Relaxed surfaces of Zr2HfN2 (C2/m)

Miller indices refer to the conventional cell with roughly a = 10.3 Å, b = 4.6 Å, c = 6.4 Å, beta = 110.5°. A slab's termination, or an adsorbate's site, needn't be the most stable one. Unless it was free, the lattice is the bulk crystal's, which may come from another functional.

A (20-1) slab (6 Hf, 12 N and 12 Zr atoms), relaxed in r2SCAN:
30
Lattice="4.6383 0 0 2.3192 6.6934 0 0 0 26.7853" pbc="T T F"
N 4.638 1.157 7.519
N 4.638 5.532 7.543
Zr 2.319 1.07 7.733
Hf 4.638 3.354 7.676
Zr 2.319 5.624 7.733
N 2.319 1.135 9.924
Zr 4.638 1.121 9.87
N 2.319 5.571 9.923
Hf 2.319 3.352 9.989
Zr 4.638 5.603 9.954
Hf 2.319 1.138 12.114
N 2.319 3.328 12.248
Zr 2.319 5.553 12.23
N 4.638 5.616 12.241
Zr 4.638 3.363 12.319
N 4.638 3.32 14.544
N 2.319 5.609 14.537
Zr 4.638 5.574 14.466
Zr 2.319 3.384 14.555
Hf 4.638 1.105 14.672
Zr 4.638 3.334 16.832
Hf 2.319 5.584 16.797
Zr 2.319 1.122 16.915
N 4.638 1.109 16.862
N 2.319 3.365 16.863
Zr 4.638 1.173 19.053
Zr 2.319 3.313 19.052
Hf 4.638 5.583 19.109
N 4.638 3.405 19.243
N 2.319 1.086 19.266

A (010) slab (10 Hf, 20 N and 20 Zr atoms), relaxed in r2SCAN:
50
Lattice="6.432 0 0 -2.8677 9.6293 0 0 0 24.2767" pbc="T T F"
N 0.051 1.627 7.416
N 0.151 4.829 7.395
N 3.413 4.8 7.395
N 3.513 8.002 7.416
Zr 4.919 0.045 7.6
Zr 1.722 3.253 7.617
Hf 5.059 3.308 7.554
Hf -1.495 6.321 7.554
Zr 1.843 6.377 7.617
Zr -1.355 9.584 7.6
N 4.816 0.018 9.838
Hf 3.218 1.535 9.803
Zr 0.074 1.603 9.83
N 1.749 3.196 9.838
Zr 0.21 4.842 9.822
Zr 3.354 4.787 9.822
N 1.815 6.433 9.838
Zr 3.49 8.026 9.83
Hf 0.346 8.094 9.803
N -1.252 9.611 9.838
Zr 4.893 0.058 12.138
N 0.054 1.628 12.138
Zr 1.724 3.236 12.138
Hf 5.018 3.297 12.138
N 0.168 4.829 12.138
N 3.397 4.8 12.138
Hf -1.454 6.333 12.138
Zr 1.84 6.394 12.138
N 3.51 8.001 12.138
Zr -1.329 9.572 12.138
N 4.816 0.018 14.438
Zr 0.074 1.603 14.446
N 1.749 3.196 14.438
N 1.815 6.433 14.438
Zr 3.49 8.026 14.446
N -1.252 9.611 14.438
Hf 3.218 1.535 14.474
Zr 0.21 4.842 14.455
Zr 3.354 4.787 14.455
Hf 0.346 8.094 14.474
Zr 4.919 0.045 16.677
Zr 1.722 3.253 16.659
Hf 5.059 3.308 16.722
Hf -1.495 6.321 16.722
Zr 1.843 6.377 16.659
Zr -1.355 9.584 16.677
N 0.051 1.627 16.861
N 0.151 4.829 16.882
N 3.413 4.8 16.882
N 3.513 8.002 16.861

A (101) slab (10 Hf, 20 N and 20 Zr atoms), relaxed in r2SCAN:
50
Lattice="4.6383 0 0 0 13.8798 0 0 0 23.9838" pbc="T T F"
N 2.319 3.488 7.43
N 0 5.849 7.468
N 2.319 8.104 7.493
N 0 10.436 7.462
Hf 2.319 1.341 7.612
Zr 2.319 10.274 7.617
Hf 0 12.624 7.586
Zr 0 3.685 7.663
Zr 2.319 5.764 7.693
Zr 0 8.053 7.652
Zr 0 1.102 9.74
N 2.319 1.174 9.708
N 0 12.703 9.679
Hf 2.319 3.419 9.763
Hf 0 5.863 9.807
N 0 8.081 9.785
Zr 2.319 8.168 9.823
Zr 0 10.374 9.805
N 2.319 10.424 9.752
Zr 2.319 12.723 9.77
Zr 2.319 1.156 11.912
Zr 0 12.782 11.919
N 0 1.158 12.011
N 2.319 3.466 11.973
N 0 5.744 11.983
Hf 0 7.982 11.998
Hf 2.319 10.521 11.986
N 2.319 12.759 12.001
Zr 0 3.468 12.072
Zr 2.319 5.722 12.064
Hf 0 1.204 14.221
Zr 2.319 3.522 14.243
Zr 0 5.78 14.214
N 0 8.08 14.232
Zr 2.319 8.13 14.179
Zr 0 10.336 14.161
N 2.319 10.422 14.199
Hf 2.319 12.641 14.177
N 0 3.45 14.276
N 2.319 5.8 14.305
Zr 2.319 0.939 16.321
Zr 2.319 10.45 16.332
Zr 0 12.74 16.291
Hf 0 3.282 16.372
Hf 2.319 5.88 16.398
Zr 0 8.229 16.367
N 2.319 8.067 16.522
N 0 10.4 16.49
N 2.319 12.655 16.516
N 0 1.136 16.554

A (201) slab (8 Hf, 16 N and 16 Zr atoms), relaxed in r2SCAN:
40
Lattice="4.6383 0 0 -2.3192 9.5212 0 0 0 27.3968" pbc="T T F"
Hf 2.32 7.841 7.61
N 0 0.307 7.938
Zr 2.319 0.336 8.285
N 2.32 2.511 8.543
Zr 0 2.381 8.727
N 0 4.653 9.084
Zr 2.319 4.571 9.156
N 2.319 6.899 9.497
Zr 0.001 6.811 9.555
Hf 2.319 9.118 10.19
Hf 2.32 2.005 10.815
Zr 0 4.247 11.319
N 2.319 4.177 11.274
Zr 2.319 6.414 11.715
N 0 6.434 11.774
N 2.319 8.661 12.33
Zr 0 8.65 12.353
Zr 0 1.325 12.902
N 2.319 1.384 12.903
Hf 2.319 3.565 13.415
Hf 0 5.956 13.982
N 0 8.138 14.494
Zr 2.319 8.196 14.495
Zr 2.319 0.871 15.044
N 0 0.861 15.067
N 2.319 3.087 15.623
Zr 0 3.107 15.682
N 0 5.345 16.123
Zr 2.319 5.274 16.078
Hf -0.001 7.516 16.582
Hf 0 0.403 17.207
Zr 2.319 2.71 17.842
N 0 2.622 17.9
Zr 0 4.95 18.241
N 2.319 4.869 18.313
Zr 2.319 7.14 18.67
N 0 7.01 18.854
Zr 0 9.185 19.112
N 2.32 9.214 19.458
Hf 0 1.68 19.787
